Relaxed structures: Fm-3m Ag(100) on I41/amd HfSiO4(110)

10 cells of Ag(100) on 3 of HfSiO4(110), with [01-1] along [001]; the film is strained by +3.3% and −3.6% in the plane and +0.3% along its normal. The learned potential PET-MAD placed the film on the substrate, for up to three pairs of terminations. DFT then relaxed up to 6 Å on each side of the interface, with the rest of the substrate held and the rest of the film rigid, and the same atoms of each slab alone.

The interface (Ag60Hf24O96Si24), relaxed in r2SCAN+rVV10:
204
Lattice="3.2248 5.0152 0 -13.312 5.0152 0 0 0 44.8" pbc="T T F"
O -1.344 1.078 7.136
O -6.438 3.926 7.121
O -0.925 3.926 7.121
O -9.144 6.093 7.136
O -3.632 6.093 7.136
O -8.725 8.941 7.121
Si -1.143 2.507 7.918
Si -8.943 7.522 7.918
Si -3.43 7.522 7.918
Hf -10.558 5.014 8.179
Hf -5.045 5.014 8.179
Hf 0.467 5.013 8.179
O -2.492 2.213 8.87
O -5.32 2.814 8.888
O 0.192 2.814 8.888
O -10.292 7.228 8.87
O -4.78 7.228 8.87
O -7.608 7.83 8.888
O -9.127 4.593 9.575
O -3.614 4.593 9.575
O 1.898 4.593 9.575
O -11.995 5.442 9.564
O -6.482 5.442 9.564
O -0.97 5.442 9.564
Si -0.001 0.001 10.419
Hf -3.9 2.509 10.386
Hf 1.612 2.509 10.386
Si -7.801 5.016 10.419
Si -2.289 5.016 10.419
Hf -6.188 7.524 10.386
O -0.131 1.362 11.275
O -7.664 3.653 11.27
O -2.152 3.653 11.27
O -7.931 6.377 11.275
O -2.419 6.377 11.275
O -9.952 8.668 11.27
O -2.892 1.363 11.863
O -4.907 3.651 11.866
O 0.606 3.651 11.866
O -10.692 6.379 11.863
O -5.179 6.379 11.863
O -7.194 8.666 11.866
Hf -6.656 2.508 12.728
Hf -1.144 2.508 12.728
Si -10.556 5.015 12.728
Si -5.044 5.015 12.728
Si 0.469 5.015 12.728
Hf -8.944 7.523 12.728
O -11.86 4.574 13.586
O -6.348 4.574 13.586
O -0.835 4.574 13.586
O -9.252 5.457 13.586
O -3.74 5.457 13.586
O 1.773 5.457 13.586
O -5.204 2.066 14.189
O 0.308 2.066 14.189
O -2.596 2.949 14.189
O -7.491 7.081 14.189
O -10.396 7.965 14.189
O -4.883 7.965 14.189
Hf 0 0 15.047
Si -3.9 2.508 15.047
Si 1.612 2.508 15.047
Hf -7.8 5.015 15.047
Hf -2.288 5.015 15.047
Si -6.187 7.523 15.047
O -9.551 3.877 15.905
O -4.039 3.877 15.905
O 1.473 3.877 15.905
O -11.56 6.153 15.905
O -6.048 6.153 15.905
O -0.536 6.153 15.905
O -1.004 1.138 16.507
O -6.795 3.877 16.507
O -1.283 3.877 16.507
O -8.804 6.153 16.507
O -3.292 6.153 16.507
O -9.083 8.893 16.507
Si -6.656 2.508 17.365
Si -1.144 2.508 17.365
Hf -10.556 5.015 17.365
Hf -5.044 5.015 17.365
Hf 0.469 5.015 17.365
Si -8.944 7.523 17.365
O -2.448 2.066 18.223
O -5.352 2.949 18.223
O 0.16 2.949 18.223
O -10.248 7.081 18.223
O -4.735 7.081 18.223
O -7.639 7.965 18.223
O -9.104 4.574 18.825
O -3.591 4.574 18.825
O 1.921 4.574 18.825
O -12.008 5.457 18.825
O -6.496 5.457 18.825
O -0.983 5.457 18.825
Si 0 0 19.683
Hf -3.9 2.508 19.683
Hf 1.612 2.508 19.683
Si -7.8 5.015 19.683
Si -2.288 5.015 19.683
Hf -6.187 7.523 19.683
O -0.14 1.368 20.54
O -7.66 3.647 20.54
O -2.148 3.648 20.541
O -7.939 6.382 20.543
O -2.427 6.383 20.541
O -9.948 8.664 20.543
O -2.902 1.364 21.151
O 0.613 3.65 21.151
O -4.897 3.652 21.151
O -10.701 6.38 21.154
O -5.188 6.381 21.151
O -7.186 8.666 21.154
Hf -6.655 2.51 22.011
Hf -1.144 2.506 22.011
Si -10.556 5.015 22.012
Si -5.042 5.016 22.008
Si 0.468 5.014 22.008
Hf -8.943 7.523 22.014
O -6.366 4.578 22.846
O 1.792 5.453 22.846
O -11.877 4.576 22.857
O -0.853 4.574 22.851
O -9.234 5.455 22.856
O -3.721 5.457 22.851
O -5.242 2.141 23.509
O 0.272 2.127 23.504
O -2.557 2.875 23.509
O -7.533 7.161 23.517
O -10.353 7.885 23.518
O -4.846 7.904 23.504
Hf -7.793 5.019 24.271
Hf -2.287 5.016 24.27
Hf 3.219 5.012 24.272
Si -3.9 2.509 24.416
Si 1.609 2.503 24.415
Si -6.184 7.529 24.415
O -9.358 3.944 25.203
O -3.85 3.946 25.184
O 1.632 3.954 25.158
O -11.755 6.089 25.205
O -6.208 6.08 25.16
O -0.725 6.087 25.183
Ag -1.896 3.053 27.445
Ag -10.562 5.037 27.396
Ag -2.693 7.019 27.444
Ag -8.95 7.545 27.406
Ag 0.357 1.516 27.461
Ag -8.172 3.54 27.461
Ag 2.072 4.07 27.498
Ag -4.27 4.555 27.472
Ag -0.319 5.517 27.477
Ag -6.663 6.002 27.499
Ag -1.573 1.034 29.481
Ag -3.907 2.529 29.472
Ag 0.061 3.541 29.476
Ag -6.241 4.023 29.48
Ag -2.295 5.036 29.481
Ag -8.608 5.535 29.465
Ag -4.649 6.531 29.474
Ag -10.929 7.034 29.456
Ag -6.971 8.055 29.456
Ag -9.293 9.553 29.465
Ag 0.407 1.527 31.532
Ag -1.924 3.033 31.54
Ag -8.22 3.531 31.532
Ag 2.033 4.035 31.53
Ag -4.269 4.534 31.535
Ag -10.562 5.037 31.532
Ag -0.319 5.539 31.535
Ag -6.622 6.038 31.529
Ag -2.664 7.04 31.54
Ag -8.95 7.544 31.534
Ag -1.567 1.024 33.592
Ag -3.907 2.529 33.592
Ag 0.046 3.532 33.592
Ag -6.247 4.034 33.592
Ag -2.294 5.037 33.592
Ag -8.586 5.538 33.592
Ag -4.634 6.541 33.592
Ag -10.926 7.043 33.592
Ag -6.974 8.046 33.592
Ag -9.314 9.55 33.592
Ag 0.406 1.525 35.643
Ag -1.934 3.03 35.643
Ag -8.226 3.531 35.643
Ag 2.019 4.033 35.643
Ag -4.274 4.534 35.643
Ag -10.566 5.036 35.643
Ag -0.321 5.537 35.643
Ag -6.614 6.039 35.643
Ag -2.661 7.042 35.643
Ag -8.954 7.543 35.643
Ag -1.571 1.025 37.654
Ag -3.911 2.529 37.654
Ag 0.042 3.532 37.654
Ag -6.251 4.034 37.654
Ag -2.298 5.037 37.654
Ag -8.591 5.538 37.654
Ag -4.638 6.542 37.654
Ag -10.931 7.043 37.654
Ag -6.978 8.046 37.654
Ag -9.318 9.551 37.654

The strained slab of Fm-3m Ag(100) alone (Ag60), relaxed in r2SCAN+rVV10:
60
Lattice="3.2248 5.0152 0 -13.312 5.0152 0 0 0 24" pbc="T T F"
Ag 0.413 1.531 6.913
Ag -1.927 3.035 6.913
Ag -8.22 3.537 6.913
Ag 2.025 4.038 6.913
Ag -4.267 4.54 6.913
Ag -10.559 5.041 6.913
Ag -0.315 5.543 6.913
Ag -6.607 6.044 6.913
Ag -2.655 7.047 6.913
Ag -8.947 7.549 6.913
Ag -1.563 1.028 8.925
Ag -3.903 2.533 8.925
Ag 0.05 3.536 8.925
Ag -6.243 4.037 8.925
Ag -2.29 5.04 8.925
Ag -8.583 5.542 8.925
Ag -4.63 6.545 8.925
Ag -10.922 7.046 8.925
Ag -6.97 8.049 8.925
Ag -9.31 9.554 8.925
Ag 0.414 1.529 10.976
Ag -1.925 3.033 10.976
Ag -8.218 3.535 10.976
Ag 2.027 4.036 10.976
Ag -4.265 4.538 10.976
Ag -10.558 5.039 10.976
Ag -0.313 5.541 10.976
Ag -6.605 6.042 10.976
Ag -2.653 7.045 10.976
Ag -8.945 7.547 10.976
Ag -1.56 1.027 13.024
Ag -3.9 2.531 13.024
Ag 0.052 3.534 13.024
Ag -6.24 4.036 13.024
Ag -2.288 5.039 13.024
Ag -8.58 5.54 13.024
Ag -4.628 6.543 13.024
Ag -10.92 7.045 13.024
Ag -6.968 8.048 13.024
Ag -9.308 9.553 13.024
Ag 0.413 1.527 15.076
Ag -1.927 3.032 15.076
Ag -8.22 3.533 15.076
Ag 2.025 4.035 15.076
Ag -4.267 4.537 15.076
Ag -10.56 5.038 15.076
Ag -0.315 5.54 15.076
Ag -6.607 6.041 15.076
Ag -2.655 7.044 15.076
Ag -8.947 7.546 15.076
Ag -1.565 1.027 17.087
Ag -3.904 2.532 17.087
Ag 0.048 3.535 17.087
Ag -6.244 4.036 17.087
Ag -2.292 5.039 17.087
Ag -8.584 5.541 17.087
Ag -4.632 6.544 17.087
Ag -10.924 7.045 17.087
Ag -6.972 8.048 17.087
Ag -9.312 9.553 17.087
